Relaxed crystal structures

KPdF4 (P21/c), relaxed in r2SCAN:
{"group": "P2_1/c", "cell": {"a": 6.093, "b": 5.703, "c": 5.161, "beta": 91.31}, "sites": [["K", "2a", 0, 0, 0], ["Pd", "2d", 0.5, 0, 0.5], ["F", "4e", 0.2001, 0.0976, 0.5429], ["F", "4e", 0.3997, 0.6728, 0.6839]]}

K2Pd3F12 (P-1), relaxed in r2SCAN:
{"group": "P-1", "cell": {"a": 5.038, "b": 8.366, "c": 5.911, "alpha": 87.38, "beta": 93.74, "gamma": 102.31}, "sites": [["Pd", "1b", 0, 0, 0.5], ["Pd", "1d", 0.5, 0, 0], ["Pd", "1g", 0, 0.5, 0.5], ["K", "2i", 0.2371, 0.3318, 1.02], ["F", "2i", 0.6995, 0.2048, 0.0995], ["F", "2i", 1.0556, 0.2767, 0.46], ["F", "2i", 0.3384, 0.095, 0.7342], ["F", "2i", 0.2032, 1.0226, 0.184], ["F", "2i", 0.336, 0.5397, 0.6778], ["F", "2i", 0.1758, 0.5809, 0.2292]]}

KAg2F4 (I4/mmm), relaxed in r2SCAN:
{"group": "I4/mmm", "cell": {"a": 6.106, "c": 6.348}, "sites": [["K", "2a", 0, 0, 0], ["Ag", "4d", 0, 0.5, 0.25], ["F", "8f", 0.25, 0.25, 0.25]]}

K2Ag2F5 (Pmn21), relaxed in r2SCAN:
{"group": "Pmn2_1", "cell": {"a": 8.719, "b": 6.079, "c": 6.049}, "sites": [["K", "2a", 0, 0.2116, 0], ["K", "2a", 0, 0.7168, 0.4594], ["Ag", "4b", 0.2462, 0.7515, 0.9883], ["F", "2a", 0, 0.8084, 0.8612], ["F", "4b", 0.1992, 0.9765, 0.2644], ["F", "4b", 0.2048, 0.4781, 0.217]]}

K2Ag2F5 (P21/m), relaxed in r2SCAN:
{"group": "P2_1/m", "cell": {"a": 6.363, "b": 8.001, "c": 6.171, "beta": 89.41}, "sites": [["Ag", "2c", 0, 0, 0.5], ["Ag", "2b", 0.5, 0, 0], ["K", "2e", 0.045, 0.25, 0.9935], ["K", "2e", 0.5348, 0.25, 0.5237], ["F", "2e", 0.4436, 0.25, 0.1109], ["F", "4f", 0.2026, 0.9505, 0.2304], ["F", "4f", 0.267, 0.028, 0.7098]]}

K2HgF6 (Fm-3m), relaxed in r2SCAN:
{"group": "Fm-3m", "cell": {"a": 8.412}, "sites": [["Hg", "4a", 0, 0, 0], ["K", "8c", 0.25, 0.25, 0.25], ["F", "24e", 0.2457, 0, 0]]}

K5Ag3F12 (R-3), relaxed in r2SCAN:
{"group": "R-3", "cell": {"a": 6.24, "c": 29.51}, "sites": [["Ag", "3a", 0, 0, 0], ["Ag", "6c", 0, 0, 0.2553], ["K", "3b", 0, 0, 0.5], ["K", "6c", 0, 0, 0.1323], ["K", "6c", 0, 0, 0.3751], ["F", "18f", 0.3518, 0.2416, 0.0375], ["F", "18f", 0.9686, 0.4003, 0.119]]}

K5Ag3F12 (P-1), relaxed in r2SCAN:
{"group": "P-1", "cell": {"a": 6.281, "b": 8.778, "c": 6.061, "alpha": 89.72, "beta": 92.31, "gamma": 90.39}, "sites": [["Ag", "1b", 0, 0, 0.5], ["Ag", "1d", 0.5, 0, 0], ["Ag", "1g", 0, 0.5, 0.5], ["K", "1e", 0.5, 0.5, 0], ["K", "2i", 0.0518, 0.2435, 0.9868], ["K", "2i", 0.55, 0.2402, 0.5153], ["F", "2i", 0.4716, 0.2224, 0.084], ["F", "2i", 0.9568, 0.2693, 0.4064], ["F", "2i", 0.2796, 0.0331, 0.72], ["F", "2i", 0.1953, 0.9612, 0.2383], ["F", "2i", 0.2755, 0.4311, 0.6677], ["F", "2i", 0.1752, 0.547, 0.224]]}

K5Ag3F12 (P-1), relaxed in r2SCAN:
{"group": "P-1", "cell": {"a": 6.158, "b": 5.96, "c": 10.948, "alpha": 74.37, "beta": 89.9, "gamma": 119.89}, "sites": [["Ag", "1f", 0.5, 0, 0.5], ["Ag", "2i", 0.2539, 0.4818, 0.2625], ["K", "1a", 0, 0, 0], ["K", "2i", 0.1213, 0.2609, 0.621], ["K", "2i", 0.6407, 0.2262, 0.1454], ["F", "2i", 0.671, 0.2353, 0.6361], ["F", "2i", 0.1915, 0.1807, 0.1804], ["F", "2i", 0.6349, 0.7158, 0.178], ["F", "2i", 0.1265, 0.7462, 0.6388], ["F", "2i", 0.3658, 0.2747, 0.4161], ["F", "2i", 0.8499, 0.3297, 0.8993]]}

K5Ag3F12 (P-1), relaxed in r2SCAN:
{"group": "P-1", "cell": {"a": 6.291, "b": 8.653, "c": 6.204, "alpha": 90.04, "beta": 90.8, "gamma": 90.52}, "sites": [["Ag", "1b", 0, 0, 0.5], ["Ag", "1d", 0.5, 0, 0], ["Ag", "1g", 0, 0.5, 0.5], ["K", "1e", 0.5, 0.5, 0], ["K", "2i", 0.0438, 0.2518, 0.9973], ["K", "2i", 0.5477, 0.2547, 0.5161], ["F", "2i", 0.4522, 0.2222, 0.1046], ["F", "2i", 0.9788, 0.2237, 0.431], ["F", "2i", 0.2496, 0.0426, 0.6929], ["F", "2i", 0.244, 0.9318, 0.1912], ["F", "2i", 0.2881, 0.4662, 0.6577], ["F", "2i", 0.1613, 0.5344, 0.2134]]}

K5Ag3F12 (C2/m), relaxed in r2SCAN:
{"group": "C2/m", "cell": {"a": 10.854, "b": 6.09, "c": 10.582, "beta": 108.26}, "sites": [["Ag", "2a", 0, 0, 0], ["Ag", "4i", 0.7406, 0, 0.2378], ["K", "2d", 0, 0.5, 0.5], ["K", "4i", 0.1273, 0, 0.3764], ["K", "4i", 0.3593, 0, 0.1202], ["F", "4i", 0.8997, 0, 0.1609], ["F", "4i", 0.5794, 0, 0.3045], ["F", "8j", 0.1462, 0.2535, 0.0985], ["F", "8j", 0.828, 0.2369, 0.3807]]}
